Relaxed structures from a DFT study of Mg on Si's site next to interstitial C in SiC (P63mc); 4H polytype, on the Si site with 4 C at 1.88 to 1.89 Å and the C site with 4 Si at 1.88 to 1.90 Å

They can include metastable forms, forms that only their symmetry keeps from distorting, and reference structures, such as a clean host or a free molecule. Many lattices were held, and may come from another functional. Learned potentials proposed many of the starting structures, and made any amorphous part.

A supercell with the defect (81 C, 1 Mg and 79 Si atoms), relaxed in r2SCAN:
161
Lattice="-6.1558 10.6622 0 7.6948 -2.6655 -10.0772 -12.3116 -5.3311 0" pbc="T T T"
Si -6.079 -0.011 -10.072
Si -3.065 -0.015 -10.075
Si -1.57 2.628 -10.069
Si -4.602 2.661 -10.072
Si 1.539 2.689 -10.068
Si -3.162 5.324 -10.073
Mg -4.617 -7.734 -10.01
Si -8.989 -0.049 -10.045
Si -0.35 5.196 -9.908
C -6.158 -5.337 -8.195
C -3.083 -5.34 -8.188
C -7.694 -2.66 -8.192
C -4.618 -2.674 -8.189
C -1.543 -2.664 -8.189
C 1.53 -2.666 -8.191
C 4.61 -2.667 -8.196
C -9.233 0.013 -8.202
C -6.146 -0.004 -8.184
C -3.08 -0.008 -8.187
C -0.001 0.006 -8.193
C 3.078 0.005 -8.196
C -7.692 2.665 -8.188
C -4.618 2.661 -8.182
C -1.557 2.656 -8.181
C 1.539 2.675 -8.191
C -6.167 5.329 -8.188
C -3.102 5.321 -8.184
C -0.069 5.302 -8.093
C -10.783 2.649 -7.985
Si -6.156 -3.566 -7.561
Si -3.081 -3.565 -7.561
Si -0.009 -3.557 -7.566
Si -4.615 -0.901 -7.553
Si -1.54 -0.89 -7.562
Si 1.54 -0.884 -7.573
Si 4.619 -0.891 -7.566
Si -6.16 1.777 -7.553
Si -0.005 1.783 -7.566
Si 3.08 1.778 -7.562
Si -7.704 4.439 -7.555
Si 1.529 4.445 -7.557
Si -3.078 7.106 -7.574
Si -4.624 -6.235 -7.525
Si -7.685 -0.891 -7.547
Si -9.242 1.797 -7.532
Si -3.09 1.763 -7.548
Si -4.638 4.438 -7.55
Si -1.594 4.414 -7.497
Si -0.008 7.121 -7.52
C -7.689 -6.224 -5.671
C -9.234 -3.552 -5.671
C -6.16 -3.555 -5.664
C -3.078 -3.551 -5.66
C -10.769 -0.874 -5.67
C -7.696 -0.889 -5.661
C -4.622 -0.894 -5.665
C -1.538 -0.882 -5.669
C 1.542 -0.882 -5.684
C -6.154 1.777 -5.658
C -3.083 1.772 -5.658
C 0 1.799 -5.682
C -7.698 4.444 -5.654
C -4.626 4.443 -5.654
C -6.157 7.109 -5.671
C -3.064 7.098 -5.688
C -12.328 1.765 -5.63
C -9.21 1.769 -5.636
C -1.56 4.434 -5.633
C -10.771 4.464 -5.63
Si -1.542 -2.661 -5.057
Si 0.003 0.03 -5.077
Si 3.089 -0.002 -5.054
Si -4.591 7.988 -5.106
Si -6.155 -5.329 -5.031
Si -10.768 -2.652 -5.05
Si -7.695 -2.667 -5.04
Si -4.622 -2.667 -5.04
Si -9.228 0.005 -5.027
Si -6.156 0.001 -5.037
Si -3.086 -0.006 -5.042
Si -13.845 2.662 -5.039
Si -10.768 2.664 -5.048
Si -7.689 2.666 -5.027
Si -4.619 2.664 -5.032
Si -1.545 2.663 -5.032
Si -9.234 5.337 -5.027
Si -6.163 5.334 -5.036
Si -3.086 5.333 -5.033
Si -0.006 5.33 -5.027
C -9.214 -5.337 -3.175
C -7.696 -2.667 -3.152
C -4.617 -2.668 -3.151
C -10.766 -2.649 -3.175
C -6.161 0.001 -3.151
C -3.093 -0.008 -3.164
C 0.009 0.052 -3.196
C -13.829 2.662 -3.153
C -10.761 2.665 -3.151
C -1.537 2.673 -3.164
C -4.556 7.978 -3.235
C -12.306 -0.006 -3.144
C -9.23 0.002 -3.144
C -7.685 2.675 -3.14
C -4.616 2.67 -3.145
C -12.308 5.331 -3.145
C -9.224 5.343 -3.137
C -6.155 5.344 -3.138
C -3.073 5.337 -3.149
C -7.672 8.018 -3.143
Si -6.074 8.924 -2.787
Si -10.728 -4.416 -2.528
Si -7.685 -4.443 -2.514
Si -12.307 -1.786 -2.521
Si -9.233 -1.771 -2.515
Si -6.163 -1.775 -2.521
Si -3.087 -1.769 -2.521
Si -13.838 0.887 -2.519
Si -10.768 0.888 -2.517
Si -7.696 0.894 -2.516
Si -4.625 0.89 -2.514
Si -1.573 0.906 -2.521
Si -15.345 3.559 -2.543
Si -12.292 3.553 -2.522
Si -9.228 3.556 -2.519
Si -6.151 3.562 -2.513
Si -3.073 3.557 -2.519
Si -10.773 6.219 -2.517
Si -7.692 6.234 -2.509
Si -4.603 6.225 -2.541
C -5.608 8.996 -0.971
C -10.569 -4.348 -0.713
C -1.737 0.977 -0.713
C -12.312 -1.796 -0.628
C -6.195 -1.767 -0.627
C -9.224 -1.741 -0.622
C -13.834 0.884 -0.623
C -10.776 0.883 -0.622
C -7.705 0.908 -0.623
C -4.672 0.898 -0.622
C -9.232 3.542 -0.623
C -15.261 3.564 -0.635
C -12.269 3.554 -0.625
C -6.156 3.584 -0.621
C -3.097 3.59 -0.627
C -13.8 6.223 -0.62
C -10.771 6.217 -0.62
C -7.731 6.203 -0.603
C -4.606 6.244 -0.637
C -9.349 8.893 -0.622
C -6.654 8.809 -0.332
Si -10.742 -2.662 -0.016
Si -7.712 -2.664 -0.002
Si -15.377 0.002 -0.002
Si -12.305 -0.023 -0.002
Si -9.233 0.015 0
Si -6.184 0.01 -0.002
Si -3.117 0.033 -0.012
Si -7.689 2.676 -0.002
Si -4.624 2.677 -0.007
Si -1.574 2.664 -0.022
Si -15.346 5.36 -0.011

A supercell with the defect (80 C, 1 Mg and 79 Si atoms, charge -2), relaxed in r2SCAN:
160
Lattice="-6.1558 10.6622 0 7.6948 -2.6655 -10.0772 -12.3116 -5.3311 0" pbc="T T T"
C -6.154 -5.332 -8.191
C -3.077 -5.331 -8.189
C -7.692 -2.663 -8.186
C -4.619 -2.667 -8.191
C -1.54 -2.661 -8.187
C 1.534 -2.666 -8.188
C 4.617 -2.666 -8.194
C -9.233 0.003 -8.19
C -6.157 0.002 -8.19
C -3.08 -0.001 -8.188
C 0 0.002 -8.191
C 3.079 0 -8.191
C -7.693 2.666 -8.188
C -4.613 2.665 -8.187
C -1.54 2.662 -8.188
C 1.541 2.668 -8.189
C -6.156 5.331 -8.188
C -3.078 5.331 -8.193
C 0 5.332 -8.194
C -10.772 2.666 -8.006
Si -6.158 -3.563 -7.561
Si -3.081 -3.562 -7.563
Si -0.003 -3.555 -7.559
Si -7.703 -0.884 -7.561
Si -4.622 -0.892 -7.562
Si -1.538 -0.887 -7.555
Si 1.54 -0.887 -7.56
Si 4.625 -0.894 -7.565
Si -6.162 1.782 -7.561
Si -3.078 1.777 -7.556
Si 0.002 1.779 -7.558
Si 3.08 1.779 -7.562
Si -7.702 4.439 -7.561
Si -4.617 4.444 -7.56
Si -1.532 4.448 -7.566
Si 1.539 4.455 -7.565
Si -3.071 7.112 -7.566
Si -4.617 -6.24 -7.545
Si -9.252 1.789 -7.544
Si 0.018 7.119 -7.547
C -7.691 -6.223 -5.667
C -9.234 -3.554 -5.667
C -6.16 -3.553 -5.662
C -3.082 -3.552 -5.668
C -10.774 -0.882 -5.666
C -7.696 -0.89 -5.661
C -4.622 -0.891 -5.669
C -1.538 -0.886 -5.664
C 1.537 -0.887 -5.667
C -6.152 1.778 -5.661
C -3.078 1.776 -5.664
C 0.001 1.778 -5.666
C -7.696 4.443 -5.658
C -4.618 4.443 -5.663
C -1.542 4.443 -5.671
C -6.159 7.108 -5.665
C -3.08 7.107 -5.671
C -12.332 1.766 -5.639
C -9.213 1.768 -5.636
C -10.773 4.465 -5.637
Si -10.773 2.666 -5.058
Si -6.154 -5.33 -5.032
Si -10.773 -2.658 -5.042
Si -7.697 -2.666 -5.037
Si -4.62 -2.667 -5.04
Si -1.544 -2.666 -5.042
Si -9.231 0.002 -5.032
Si -6.158 0 -5.039
Si -3.081 -0.004 -5.041
Si 0.002 0.002 -5.018
Si 3.083 -0.004 -5.043
Si -7.692 2.664 -5.03
Si -4.614 2.665 -5.036
Si -1.537 2.669 -5.042
Si -9.237 5.335 -5.032
Si -6.158 5.332 -5.036
Si -3.076 5.333 -5.041
Si -0.005 5.332 -5.033
Si -4.614 7.997 -5.043
Si -1.541 7.993 -5.033
C -9.225 -5.337 -3.168
C -10.773 -2.656 -3.168
C -4.621 -2.669 -3.151
C -6.16 -0.001 -3.151
C -3.089 -0.007 -3.169
C -10.773 2.664 -3.154
C -1.538 2.674 -3.169
C -3.076 5.331 -3.154
C -7.704 7.991 -3.168
C -4.608 7.993 -3.17
C -7.699 -2.668 -3.147
C -12.312 -0.004 -3.145
C -9.234 -0.002 -3.144
C 0 0 -3.136
C -13.852 2.666 -3.145
C -7.689 2.669 -3.142
C -4.614 2.665 -3.147
C -12.313 5.331 -3.144
C -9.23 5.33 -3.144
C -6.153 5.334 -3.147
Si -10.751 -4.431 -2.503
Si -7.697 -4.448 -2.51
Si -12.311 -1.785 -2.519
Si -9.239 -1.778 -2.509
Si -6.158 -1.78 -2.518
Si -3.075 -1.777 -2.522
Si -13.85 0.888 -2.517
Si -10.774 0.888 -2.519
Si -7.697 0.889 -2.516
Si -4.616 0.883 -2.513
Si -1.559 0.898 -2.504
Si -15.394 3.557 -2.519
Si -12.311 3.552 -2.519
Si -9.236 3.552 -2.519
Si -6.151 3.557 -2.513
Si -3.07 3.555 -2.513
Si -10.771 6.217 -2.516
Si -7.695 6.222 -2.51
Si -4.611 6.225 -2.513
Si -6.155 8.861 -2.504
C -10.6 -4.345 -0.696
C -1.706 0.98 -0.697
C -6.157 8.693 -0.696
C -12.31 -1.782 -0.627
C -6.155 -1.777 -0.624
C -9.217 -1.742 -0.617
C -13.848 0.89 -0.623
C -10.777 0.887 -0.623
C -7.702 0.899 -0.622
C -4.656 0.884 -0.621
C -9.241 3.542 -0.622
C -15.389 3.557 -0.627
C -12.308 3.553 -0.622
C -6.155 3.557 -0.621
C -3.085 3.579 -0.62
C -13.811 6.215 -0.617
C -10.76 6.217 -0.622
C -7.713 6.188 -0.619
C -4.596 6.201 -0.62
C -9.233 8.884 -0.63
Si -10.752 -2.676 -0.017
Si -7.695 -2.667 -0.004
Si -12.314 -0.011 -0.005
Si -9.232 0.012 0
Si -6.17 0.001 -0.001
Si -3.08 0.02 -0.021
Mg 0.001 0 -0.025
Si -1.556 2.649 -0.018
Si -13.858 2.67 -0.005
Si -10.778 2.659 0
Si -7.693 2.669 -0.002
Si -4.613 2.665 -0.006
Si -12.296 5.332 0
Si -9.234 5.317 -0.001
Si -6.151 5.336 -0.004
Si -3.078 5.331 0
Si -15.386 5.353 -0.016
Si -10.764 8 -0.006
Si -7.676 7.984 -0.02
Si -4.637 7.989 -0.018
